Relaxed point defects in LaRh3B2 (P6/mmm)

Each is one defect in a periodic cell, named by the atoms that it adds and removes. Nearby atoms may have rearranged, and its site needn't be the most stable one. Unless it was free, the lattice is the bulk crystal's, which may come from another functional.

One La vacancy (B18La8Rh27), relaxed in r2SCAN:
53
Lattice="0 0 -9.3832 0 -9.5187 0 -8.2434 4.7594 0" pbc="T T T"
Rh -1.376 -7.136 -7.883
Rh -5.492 -4.759 -7.883
Rh -6.868 -2.377 -7.883
Rh -1.376 -2.383 -7.883
Rh -2.751 0 -7.883
Rh -6.868 2.377 -7.883
Rh 0 -4.759 -7.811
Rh -4.122 -2.38 -7.811
Rh -4.122 2.38 -7.811
La 0 0 -6.548
B 0 -6.342 -6.264
B -5.493 -3.171 -6.264
B 0 -3.176 -6.264
B -2.751 -1.588 -6.264
B -2.751 1.588 -6.264
B -5.493 3.171 -6.264
La -2.748 -4.759 -6.249
La -5.496 0 -6.249
Rh -1.36 -7.164 -4.692
Rh -5.524 -4.759 -4.692
Rh 0 -4.759 -4.692
Rh -6.884 -2.404 -4.692
Rh -4.122 -2.38 -4.692
Rh -1.36 -2.355 -4.692
Rh -2.719 0 -4.692
Rh -6.884 2.404 -4.692
Rh -4.122 2.38 -4.692
B 0 -6.342 -3.119
La -2.748 -4.759 -3.135
B -5.493 -3.171 -3.119
B 0 -3.176 -3.119
B -2.751 -1.588 -3.119
La -5.496 0 -3.135
B -2.751 1.588 -3.119
B -5.493 3.171 -3.119
La 0 0 -2.836
Rh 0 -4.759 -1.572
Rh -4.122 -2.38 -1.572
Rh -4.122 2.38 -1.572
Rh -1.376 -7.136 -1.5
Rh -5.492 -4.759 -1.5
Rh -6.868 -2.377 -1.5
Rh -1.376 -2.383 -1.5
Rh -2.751 0 -1.5
Rh -6.868 2.377 -1.5
B 0 -6.338 0
La -2.748 -4.759 0
B -5.489 -3.169 0
B 0 -3.181 0
B -2.754 -1.59 0
La -5.496 0 0
B -2.754 1.59 0
B -5.489 3.169 0
